Cs2LiRhBr6 (P-3m1)

Cs2LiRhBr6 was derived from Rb2LiRhBr6 (P-3m1; itself a constructed crystal) by replacing Rb by Cs.

Our DFT code relaxed the cell in HSE06, with our DFT code's soft PAW datasets, plane waves to 420 eV, Gaussian smearing of 0.02 eV. That geometry also served for the hybrid DD-r2SCANH+SOC (our DFT code). A copy was also relaxed with r2SCAN (our DFT code) and the machine-learned potential PET-OMAD-S.

Computing times, on virtual CPUs of a shared Intel Xeon server
Method | k-points | One run
HSE06 (our DFT code) | 4×4×4 | 2.1 min on 2 CPUs
r2SCAN (our DFT code) | 4×4×4 | 68 s on 1 CPU
MN15-L (VASP) | 4×4×4 | not given
DD-r2SCANH+SOC (our DFT code) | 2×2×2 | 9.9 min on 2 CPUs
PET-OMAD-S | n/a | under 1 s on 1 CPU
One run is the wall time to compute the 10-atom cell from scratch, at fixed geometry with those k-points, plus any analysis of its bands, orbitals and charges, which differs between methods. One run of DD-r2SCANH+SOC (our DFT code) leaves out the run for its permittivity.

The formation energy's elemental references include the Br2 molecule. DD-r2SCANH is a dielectric-dependent global hybrid on r2SCAN, whose share of exact exchange is 1/ε∞. By the cell's electronic permittivity in r2SCAN, 1/ε∞ is 30.3%.

Property | Method and value
Band gap (eV) | HSE06 gives 3.10, r2SCAN gives 1.80, DD-r2SCANH+SOC gives 4.47
Formation energy (eV/atom) | HSE06 gives −1.473, r2SCAN gives −1.559, PET-OMAD-S gives −1.369
Volume per atom (Å³) | HSE06 gives 33.07, r2SCAN gives 31.85, PET-OMAD-S gives 30.48
Bulk modulus (GPa) | PET-OMAD-S gives 11
Shear modulus (GPa) | PET-OMAD-S gives 5
Debye temperature from elasticity (K) | PET-OMAD-S gives 114

In HSE06 the gap is indirect.

At 0 K, HSE06 finds no imaginary vibration at the zone centre.

data_Cs2LiRhBr6
_symmetry_space_group_name_H-M 'P-3m1'
_symmetry_Int_Tables_number 164
_cell_length_a 7.655
_cell_length_b 7.655
_cell_length_c 6.516
_cell_angle_alpha 90
_cell_angle_beta 90
_cell_angle_gamma 120
loop_
_atom_site_label
_atom_site_fract_x
_atom_site_fract_y
_atom_site_fract_z
Li1 0 0 0
Br1 0.305 0.1525 0.2751
Cs1 0.3333 0.6667 0.2743
Rh1 0 0 0.5